Relaxed structures from a DFT study of an O vacancy holding one H in amorphous In-Ga oxide (In:Ga = 1:5)

They can include metastable forms and reference structures, such as a clean host or a free molecule. Learned potentials proposed many of the starting structures, and made any amorphous part.

A periodic cell (Ga60HIn12O107, charge +1), relaxed in r2SCAN:
180
Lattice="13.0567 0 0 0 13.0567 0 0 0 13.0567" pbc="T T T"
Ga 11.417 1.101 0.091
O 12.573 10.355 0.124
O 5.242 10.646 0.144
O 12.617 2.484 0.32
Ga 9.598 5.296 0.38
In 1.15 11.556 0.54
O 6.068 5.604 0.55
In 7.227 10.394 0.646
O 1.739 0.503 0.655
Ga 6.362 1.353 0.828
Ga 12.178 4.179 0.824
O 12.87 7.522 0.824
O 4.622 0.489 0.957
O 9.911 8.601 0.952
Ga 2.286 4.075 1.122
O 3.361 5.519 1.191
O 0.642 4.892 1.513
Ga 3.065 8.762 1.532
O 10.868 0.274 1.625
Ga 9.629 11.92 1.582
Ga 3.05 1.111 1.747
In 11.714 9.306 1.684
O 10.667 4.456 1.834
O 8.678 6.181 1.867
O 4.615 7.865 1.882
O 2.301 10.339 1.921
Ga 6.813 5.561 2.208
O 7.902 11.982 2.2
O 2.97 2.829 2.301
Ga 0.525 6.665 2.272
O 7.439 9.031 2.298
Ga 8.943 7.932 2.385
O 6.777 1.544 2.579
O 2.085 7.57 2.592
O 10.727 10.924 2.642
O 7.656 4.037 2.845
O 0.33 11.695 2.785
Ga 3.441 6.322 2.858
Ga 5.898 8.362 3.106
Ga 11.79 12.526 3.172
O 5.142 4.6 3.333
O 12.886 8.806 3.322
O 2.697 0.33 3.425
Ga 1.147 10.134 3.381
In 9.543 4.511 3.531
Ga 7.201 13.014 3.513
O 6.645 6.741 3.643
O 12.68 1.263 3.664
Ga 6.34 3.054 3.708
O 2.316 4.968 3.679
O 10.178 7.944 3.79
O 5.554 12.236 3.795
O 12.946 6.231 3.966
Ga 3.499 3.557 4.085
O 5.056 9.423 4.323
Ga 4.295 0.412 4.369
Ga 1.28 1.059 4.403
O 4.775 2.15 4.356
O 4.054 6.993 4.464
O 9.785 2.667 4.577
O 10.747 12.963 4.662
Ga 0.816 4.704 4.763
Ga 12.23 7.721 4.78
Ga 11.432 1.89 4.907
Ga 5.381 5.748 4.912
O 2.091 9.762 4.877
O 1.909 2.733 5.008
O 12.208 3.844 5.012
O 7.739 0.656 5.134
Ga 3.578 8.626 5.332
Ga 9.849 8.889 5.325
Ga 5.204 11.017 5.275
O 6.934 3.388 5.494
O 9.559 5.387 5.456
O 9.087 10.483 5.644
O 11.659 9.219 5.713
Ga 8.427 2.297 5.766
O 4.303 4.398 5.762
O 4.089 12.551 5.902
O 0.987 13.008 5.875
Ga 10.048 12.034 6.06
Ga 11.25 4.931 6.229
O 6.731 11.115 6.248
O 6.39 6.35 6.35
In 2.259 11.392 6.396
O 1.618 4.937 6.495
O 12.009 6.638 6.469
O 8.696 8.012 6.523
O 3.971 10.103 6.493
Ga 8.251 6.155 6.611
O 11.512 1.443 6.726
Ga 5.308 3.179 6.768
Ga 2.192 3.184 6.88
O 3.623 7.544 6.952
Ga 7.78 9.715 7.006
In 6.971 12.984 7.046
Ga 0.034 0.66 7.33
O 3.712 2.258 7.256
Ga 12.148 10.007 7.349
O 8.986 12.815 7.404
O 0.878 10.21 7.53
O 11.163 11.534 7.492
O 6.327 1.774 7.634
O 8.981 2.503 7.552
Ga 2.475 6.2 7.579
Ga 5.431 7.368 7.579
O 0.876 2.282 7.742
O 6.182 9.021 7.684
O 11.406 4.228 7.861
Ga 10.801 2.55 8.144
O 8.321 5.112 8.116
O 5.852 4.103 8.34
Ga 12.168 6.944 8.362
In 4.576 10.306 8.447
O 2.996 12.049 8.379
Ga 7.508 3.196 8.545
O 11.441 8.689 8.48
O 8.865 10.166 8.521
In 4.118 0.728 8.604
H 3.539 5.637 8.586
O 5.658 12.239 8.584
O 0.93 6.562 8.695
O 0.341 12.802 8.836
Ga 9.555 11.867 8.873
O 5.656 6.96 9.334
O 2.214 3.926 9.447
Ga 9.806 8.826 9.399
In 1.496 10.983 9.43
O 11.838 1.806 9.526
Ga 0.53 2.683 9.525
O 10.957 6.38 9.662
O 3.066 9.64 9.748
Ga 5.428 5.181 9.756
O 8.271 7.848 9.788
In 8.76 5.829 10.014
Ga 1.367 5.43 10.14
O 4.52 2.043 10.203
O 8.036 12.301 10.163
O 7.569 2.309 10.269
O 9.836 3.883 10.275
O 5.781 10.01 10.281
Ga 6.352 11.745 10.255
Ga 12.217 12.937 10.257
O 13.001 4.25 10.426
O 10.457 12.393 10.364
O 12.872 11.093 10.549
O 1.644 1.696 10.658
Ga 11.35 4.874 10.675
Ga 6.6 8.298 10.65
O 6.972 4.996 10.791
Ga 3.162 3.139 10.883
O 0.12 8.264 11.027
O 4.31 4.703 11.148
O 10.4 9.246 11.123
Ga 6.06 1.558 11.188
O 5.215 12.827 11.218
Ga 8.979 2.776 11.45
Ga 12.184 9.701 11.451
In 3.926 9.564 11.633
O 1.915 6.079 11.74
O 5.135 7.864 11.736
Ga 8.961 12.775 11.693
O 12.688 0.296 12.057
O 9.892 1.33 12.136
O 9.156 6.494 12.068
O 7.613 9.02 12.159
O 2.802 11.379 12.222
Ga 9.285 8.303 12.282
Ga 1.042 1.651 12.399
Ga 0.978 7.538 12.4
O 7.323 0.626 12.492
Ga 6.696 4.347 12.481
O 11.281 5.008 12.515
In 4.104 6.319 12.531
O 2.345 3.085 12.638
O 5.813 2.718 12.713
Ga 4.367 12.204 12.762
O 8.474 3.844 12.892
O 2.652 8.334 12.856
O 9.065 11.418 12.96

A periodic cell (Ga60HIn12O107, charge +1), relaxed in HSE06:
180
Lattice="13.0567 0 0 0 13.0567 0 0 0 13.0567" pbc="T T T"
Ga 11.408 1.108 0.085
O 12.615 10.375 0.119
O 5.292 10.657 0.139
O 12.609 2.483 0.335
Ga 9.597 5.294 0.388
O 1.732 0.502 0.637
O 6.064 5.602 0.56
In 1.197 11.544 0.584
In 7.252 10.381 0.658
Ga 6.368 1.363 0.828
Ga 12.168 4.17 0.848
O 12.894 7.542 0.817
O 4.626 0.505 0.961
O 9.936 8.591 0.959
Ga 2.281 4.094 1.113
O 3.354 5.54 1.182
O 0.636 4.9 1.506
Ga 3.067 8.751 1.542
O 10.873 0.277 1.62
Ga 9.632 11.934 1.575
Ga 3.041 1.132 1.718
In 11.736 9.327 1.654
O 10.656 4.456 1.851
O 8.675 6.189 1.865
O 4.617 7.875 1.907
O 2.309 10.321 1.952
Ga 6.818 5.574 2.211
O 7.918 11.973 2.211
O 2.962 2.842 2.279
Ga 0.526 6.668 2.261
O 7.454 9.019 2.309
Ga 8.964 7.929 2.389
O 6.798 1.542 2.574
O 2.083 7.563 2.594
O 10.741 10.929 2.608
O 7.643 4.042 2.84
O 0.335 11.68 2.799
Ga 3.438 6.317 2.865
Ga 5.907 8.362 3.121
Ga 11.793 12.515 3.167
O 5.131 4.595 3.341
O 12.867 8.812 3.309
O 2.693 0.34 3.386
Ga 1.143 10.115 3.397
In 9.524 4.468 3.534
Ga 7.21 13.013 3.511
O 6.63 6.734 3.649
O 12.679 1.244 3.67
Ga 6.331 3.05 3.703
O 2.312 4.959 3.677
O 10.175 7.93 3.821
O 5.573 12.226 3.796
O 12.942 6.242 3.951
Ga 3.499 3.544 4.069
Ga 4.292 0.391 4.326
O 4.769 2.128 4.311
Ga 1.287 1.046 4.391
O 5.069 9.41 4.352
O 4.044 6.984 4.472
O 9.784 2.648 4.589
Ga 12.171 7.718 4.74
O 10.754 12.935 4.667
Ga 0.81 4.726 4.758
Ga 11.43 1.869 4.9
Ga 5.363 5.737 4.918
O 2.095 9.75 4.885
O 1.929 2.708 4.998
O 12.213 3.848 4.995
O 7.743 0.637 5.14
Ga 3.581 8.62 5.346
Ga 5.198 11.014 5.282
O 9.538 5.368 5.442
Ga 9.825 8.875 5.353
O 6.935 3.372 5.477
O 9.052 10.466 5.649
O 11.634 9.206 5.712
Ga 8.415 2.277 5.776
O 4.306 4.363 5.761
O 4.05 12.514 5.839
O 1.004 13.011 5.871
Ga 10.028 12.011 6.055
Ga 11.238 4.926 6.2
O 6.7 11.117 6.294
O 6.375 6.333 6.356
O 11.982 6.632 6.445
In 2.253 11.381 6.386
O 1.632 4.925 6.479
O 8.671 7.996 6.533
O 3.961 10.098 6.512
Ga 8.236 6.137 6.609
O 11.546 1.452 6.713
Ga 2.221 3.172 6.847
Ga 5.321 3.173 6.784
O 3.621 7.532 6.953
Ga 7.762 9.707 7.027
In 6.965 12.984 7.061
Ga 0.068 0.685 7.321
O 3.733 2.242 7.272
Ga 12.132 9.989 7.343
O 8.975 12.8 7.4
O 9.004 2.506 7.547
O 0.859 10.221 7.517
O 11.128 11.497 7.489
O 6.388 1.794 7.606
Ga 2.459 6.197 7.572
Ga 5.422 7.358 7.589
O 0.914 2.294 7.745
O 6.165 9.013 7.695
O 11.4 4.239 7.834
Ga 10.824 2.558 8.117
O 8.316 5.109 8.124
Ga 12.143 6.914 8.337
O 5.859 4.09 8.357
In 4.577 10.319 8.448
O 2.969 12.064 8.361
Ga 7.528 3.194 8.542
O 11.428 8.666 8.468
O 8.861 10.152 8.531
In 4.061 0.729 8.65
H 3.519 5.638 8.591
O 5.625 12.272 8.596
O 0.911 6.555 8.676
O 0.321 12.804 8.816
Ga 9.553 11.856 8.863
O 5.659 6.95 9.339
Ga 9.813 8.821 9.411
In 1.475 10.988 9.401
O 11.852 1.829 9.501
Ga 0.539 2.707 9.522
O 2.214 3.943 9.473
O 10.954 6.372 9.663
Ga 5.448 5.176 9.765
O 8.279 7.846 9.815
O 3.075 9.704 9.765
In 8.763 5.829 10.018
Ga 1.363 5.449 10.136
O 4.505 2.037 10.221
O 8.029 12.292 10.161
Ga 12.206 12.958 10.238
O 7.567 2.321 10.272
O 9.834 3.902 10.304
O 5.787 10.02 10.28
Ga 6.341 11.758 10.255
O 10.447 12.416 10.343
O 12.995 4.274 10.414
O 12.87 11.113 10.534
O 1.64 1.713 10.656
Ga 11.348 4.886 10.701
Ga 6.607 8.31 10.665
O 6.984 5.005 10.807
Ga 3.158 3.155 10.896
O 0.146 8.299 11.032
O 10.42 9.24 11.131
Ga 6.061 1.569 11.192
O 4.323 4.71 11.155
O 5.221 12.838 11.23
Ga 12.203 9.725 11.448
Ga 8.972 2.783 11.455
In 3.933 9.577 11.64
O 1.928 6.108 11.722
O 5.129 7.875 11.732
Ga 8.954 12.782 11.682
O 12.664 0.337 12.026
O 9.88 1.335 12.136
O 9.182 6.491 12.07
O 7.63 9.007 12.18
Ga 9.302 8.296 12.286
O 2.841 11.37 12.281
Ga 1.027 1.653 12.39
Ga 0.998 7.561 12.395
O 7.321 0.641 12.49
Ga 6.7 4.354 12.491
O 11.284 5.002 12.539
In 4.112 6.323 12.524
O 2.332 3.091 12.638
O 5.823 2.725 12.714
Ga 4.405 12.205 12.782
O 8.473 3.849 12.9
O 2.667 8.351 12.863
O 9.056 11.436 12.959
